Relaxed point defects in Hf3InN (Cmcm)

Each is one defect in a periodic cell, named by the atoms that it adds and removes. Nearby atoms may have rearranged, and its site needn't be the most stable one. Unless it was free, the lattice is the bulk crystal's, which may come from another functional.

Ti in place of one Hf atom (Hf35In12N12Ti), relaxed in r2SCAN:
60
Lattice="-9.9741 0 0 4.9871 5.876 9.0576 0 23.504 18.1152" pbc="T T T"
N -6.65 0.003 0.003
N -3.324 0.003 0.003
In -4.987 2.908 2.259
Hf -6.657 4.429 4.195
Hf -3.317 4.429 4.195
Hf 0 4.439 4.233
N -8.308 5.877 4.534
N -4.987 5.866 4.529
N -1.666 5.877 4.534
Hf -4.987 5.463 6.795
Hf -1.663 5.465 6.798
Hf 1.663 5.465 6.798
Hf -3.324 7.308 8.728
Hf 0 7.317 8.726
Hf 3.324 7.308 8.728
N -6.633 11.735 9.057
N -3.342 11.735 9.057
N 0 11.735 9.062
Hf -8.293 10.304 9.376
Hf -1.681 10.304 9.376
Ti -4.987 10.413 9.352
In -3.392 8.811 11.286
In 3.392 8.811 11.286
Hf -6.631 12.133 11.312
Hf -3.343 12.133 11.312
Hf 0 12.143 11.319
In -8.307 14.639 11.328
In -4.987 14.646 11.324
In -1.667 14.639 11.328
Hf -6.65 16.198 13.26
Hf -3.324 16.198 13.26
Hf 0 16.197 13.257
N -4.987 17.632 13.591
Hf -4.987 13.186 13.912
Hf -1.659 13.181 13.919
Hf 1.659 13.181 13.919
In -3.318 14.728 15.845
In 3.318 14.728 15.845
In 0 14.751 15.886
Hf -4.987 17.222 15.853
Hf -1.655 17.223 15.857
Hf 1.655 17.223 15.857
Hf 0 19.046 17.794
Hf -3.317 19.053 17.796
Hf 3.317 19.053 17.796
N 0 23.504 18.119
Hf -8.31 22.066 18.444
Hf -1.664 22.066 18.444
Hf -4.987 22.074 18.457
Hf -6.665 23.937 20.38
Hf -3.309 23.937 20.38
Hf 0 23.895 20.382
N -3.325 23.508 22.643
N 3.325 23.508 22.643
Hf -4.987 24.946 22.965
Hf -1.661 24.949 22.961
Hf 1.661 24.949 22.961
In -3.325 26.474 24.911
In 0 26.469 24.926
In 3.325 26.474 24.911

Ti in place of one In atom (Hf36In11N12Ti), relaxed in r2SCAN:
60
Lattice="-9.9741 0 0 4.9871 5.876 9.0576 0 23.504 18.1152" pbc="T T T"
In -8.313 2.891 2.264
In -4.987 2.879 2.264
In -1.661 2.891 2.264
Hf 0 4.414 4.237
Hf -6.643 4.455 4.181
Hf -3.331 4.455 4.181
N -8.321 5.863 4.533
N -1.654 5.863 4.533
Hf -4.987 5.509 6.758
Hf -1.664 5.467 6.8
Hf 1.664 5.467 6.8
Hf -3.316 7.309 8.733
Hf 0 7.296 8.742
Hf 3.316 7.309 8.733
N -4.987 5.905 9.015
N -6.641 11.739 9.053
N -3.334 11.739 9.053
N 0 11.786 9.086
Hf -4.987 10.29 9.35
Hf -8.318 10.331 9.405
Hf -1.656 10.331 9.405
Hf -6.59 12.172 11.322
Hf -3.384 12.172 11.322
Hf 0 12.247 11.322
Ti -4.987 14.64 11.322
In -8.217 14.666 11.322
In -1.758 14.666 11.322
Hf 0 16.169 13.232
Hf -6.584 16.162 13.256
Hf -3.39 16.162 13.256
N 0 11.786 13.558
N -8.313 17.617 13.58
N -1.661 17.617 13.58
N -4.987 17.657 13.629
Hf -4.987 13.217 13.852
Hf -1.687 13.204 13.899
Hf 1.687 13.204 13.899
In 0 14.717 15.833
Hf -1.664 17.219 15.844
Hf 1.664 17.219 15.844
In -3.34 14.734 15.873
In 3.34 14.734 15.873
Hf -4.987 17.261 15.886
Hf -3.301 19.08 17.802
Hf 0 19.093 17.849
Hf 3.301 19.08 17.802
N -6.648 23.493 18.121
N -3.326 23.493 18.121
Hf -1.597 22.038 18.445
Hf 1.597 22.038 18.445
Hf -4.987 22.045 18.47
Hf -6.654 23.878 20.38
Hf -3.321 23.878 20.38
Hf 0 23.862 20.38
Hf -4.987 24.924 22.959
Hf -1.671 24.937 22.969
Hf 1.671 24.937 22.969
In -3.34 26.486 24.886
In 0 26.469 24.926
In 3.34 26.486 24.886

Ti in place of one N atom (Hf36In12N11Ti), relaxed in r2SCAN:
60
Lattice="-9.9741 0 0 4.9871 5.876 9.0576 0 23.504 18.1152" pbc="T T T"
In -8.344 2.822 2.221
In -1.621 2.822 2.221
In -4.983 2.875 2.24
Hf -6.638 4.411 4.183
Hf -3.327 4.411 4.182
Hf 0.004 4.369 4.181
N -8.298 5.826 4.51
N -1.668 5.826 4.51
Hf -1.608 5.39 6.75
Hf 1.616 5.389 6.75
Hf -4.983 5.588 6.832
In -4.983 8.792 6.779
Hf -2.948 7.431 8.494
Hf 2.956 7.43 8.495
Hf 0.004 7.299 8.692
N -6.651 11.738 9.062
N -3.315 11.738 9.062
N 0.004 11.769 9.085
Hf -8.316 10.314 9.384
Hf -4.983 10.295 9.365
Hf -1.65 10.315 9.384
Ti -4.982 6.896 9.492
Hf -6.627 12.135 11.316
Hf -3.339 12.135 11.316
Hf 0.004 12.164 11.321
In -8.273 14.635 11.319
In -1.693 14.635 11.319
In -4.983 14.663 11.329
Hf 0.004 16.163 13.237
Hf -6.696 16.173 13.291
Hf -3.27 16.173 13.291
N 0.004 11.744 13.578
N -8.322 17.615 13.6
N -1.644 17.615 13.6
N -4.983 17.597 13.76
Hf -4.983 13.099 13.884
Hf -1.685 13.18 13.896
Hf 1.693 13.18 13.896
In -3.468 14.803 15.751
In 3.477 14.803 15.75
Hf -1.635 17.168 15.864
Hf 1.644 17.167 15.864
Hf -4.983 17.3 15.904
In -4.983 20.552 15.857
Hf 0.004 19.045 17.797
Hf -3.295 19.077 17.785
Hf 3.304 19.078 17.785
N -6.574 23.431 18.107
N -3.392 23.431 18.107
Hf -8.281 22.111 18.438
Hf -1.685 22.111 18.438
Hf -4.983 22.009 18.457
Hf -6.642 23.889 20.382
Hf -3.324 23.889 20.382
Hf 0.004 23.74 20.706
Hf -4.983 24.919 22.955
Hf -1.701 24.938 23.003
Hf 1.709 24.938 23.003
In -3.379 26.49 24.912
In 3.388 26.489 24.912
